Relaxed structures: P63/mmc Re(0001) on Fm-3m Al(111)

7 cells of Re(0001) on 7 of Al(111), with [4-510] along [2-31]; the film is strained by +2.2% and +2.2% in the plane and −1.4% along its normal. The learned potential PET-MAD placed the film on the substrate, for up to three pairs of terminations. DFT then relaxed up to 6 Å on each side of the interface, with the rest of the substrate held and the rest of the film rigid, and the same atoms of each slab alone.

The interface (Al42Re42), relaxed in r2SCAN+rVV10:
84
Lattice="-1.4063 7.3076 0 -5.6254 -4.8717 0 0 0 38.4" pbc="T T F"
Al -5.627 -1.633 6.93
Al -2.814 -1.633 6.93
Al -4.221 0.803 6.93
Al -1.408 0.803 6.93
Al -5.627 3.239 6.93
Al -2.814 3.239 6.93
Al -1.408 5.675 6.93
Al -5.624 -3.252 9.248
Al -4.217 -0.816 9.248
Al -1.405 -0.816 9.248
Al -5.624 1.62 9.248
Al -2.811 1.62 9.248
Al -4.217 4.056 9.248
Al -1.405 4.056 9.248
Al -4.219 -2.436 11.545
Al -5.625 0 11.545
Al -2.813 0 11.545
Al 0 0 11.545
Al -4.219 2.436 11.545
Al -1.406 2.436 11.545
Al -2.813 4.872 11.545
Al -5.625 -1.624 13.841
Al -2.813 -1.624 13.841
Al -4.219 0.812 13.841
Al -1.406 0.812 13.841
Al -5.625 3.248 13.841
Al -2.813 3.248 13.841
Al -1.406 5.684 13.841
Al -1.393 -0.783 16.098
Al -5.603 1.588 16.096
Al -1.446 4.046 16.088
Al -5.6 -3.284 16.183
Al -4.265 -0.841 16.181
Al -2.817 1.617 16.236
Al -4.215 4.101 16.183
Al -4.249 -2.459 18.551
Al -6.411 -0.702 18.612
Al -3.86 0.337 18.582
Al -1.237 1.355 18.579
Al -6.102 2.101 18.611
Al -3.437 3.112 18.582
Al -3.059 5.836 18.61
Re -5.853 -2.227 20.723
Re -3.245 -1.184 20.724
Re -0.641 -0.139 20.732
Re -5.452 0.564 20.733
Re -2.842 1.601 20.722
Re -5.054 3.344 20.725
Re -2.437 4.378 20.733
Re -4.25 -2.457 22.817
Re -1.641 -1.416 22.818
Re -3.847 0.325 22.816
Re -1.235 1.371 22.816
Re -6.058 2.07 22.818
Re -3.447 3.11 22.817
Re -0.831 4.152 22.818
Re -5.854 -2.227 25.106
Re -3.243 -1.181 25.106
Re -0.631 -0.139 25.103
Re -5.453 0.56 25.102
Re -2.84 1.602 25.104
Re -5.049 3.342 25.105
Re -2.437 4.386 25.102
Re -4.248 -2.452 27.232
Re -1.636 -1.408 27.232
Re -3.846 0.332 27.232
Re -1.234 1.376 27.232
Re -6.056 2.072 27.232
Re -3.444 3.116 27.232
Re -0.833 4.16 27.232
Re -5.858 -2.22 29.474
Re -3.246 -1.176 29.474
Re -0.634 -0.132 29.474
Re -5.456 0.564 29.474
Re -2.845 1.608 29.474
Re -5.054 3.348 29.474
Re -2.443 4.392 29.474
Re -4.252 -2.452 31.536
Re -1.64 -1.408 31.536
Re -3.85 0.332 31.536
Re -1.238 1.376 31.536
Re -6.06 2.072 31.536
Re -3.448 3.116 31.536
Re -0.837 4.16 31.536

The strained slab of P63/mmc Re(0001) alone (Re42), relaxed in r2SCAN+rVV10:
42
Lattice="-1.4063 7.3076 0 -5.6254 -4.8717 0 0 0 24" pbc="T T F"
Re -5.852 -2.238 6.618
Re -3.24 -1.194 6.618
Re -0.628 -0.15 6.618
Re -5.45 0.546 6.618
Re -2.838 1.59 6.618
Re -5.048 3.33 6.618
Re -2.437 4.374 6.618
Re -4.247 -2.469 8.669
Re -3.845 0.315 8.669
Re -1.234 1.358 8.669
Re -6.055 2.054 8.669
Re -3.444 3.098 8.669
Re -0.832 4.142 8.669
Re -3.042 5.882 8.669
Re -5.851 -2.236 10.957
Re -3.239 -1.192 10.957
Re -0.628 -0.149 10.957
Re -5.449 0.547 10.957
Re -2.837 1.591 10.957
Re -5.048 3.331 10.957
Re -2.436 4.375 10.957
Re -4.25 -2.463 13.08
Re -3.848 0.32 13.08
Re -1.236 1.364 13.08
Re -6.058 2.06 13.08
Re -3.446 3.104 13.08
Re -0.834 4.148 13.08
Re -3.044 5.888 13.08
Re -5.86 -2.231 15.323
Re -3.248 -1.188 15.323
Re -0.636 -0.144 15.323
Re -5.458 0.552 15.323
Re -2.846 1.596 15.323
Re -5.056 3.336 15.323
Re -2.444 4.38 15.323
Re -4.254 -2.464 17.384
Re -1.642 -1.42 17.384
Re -3.852 0.32 17.384
Re -1.24 1.364 17.384
Re -6.062 2.06 17.384
Re -3.45 3.104 17.384
Re -0.838 4.148 17.384
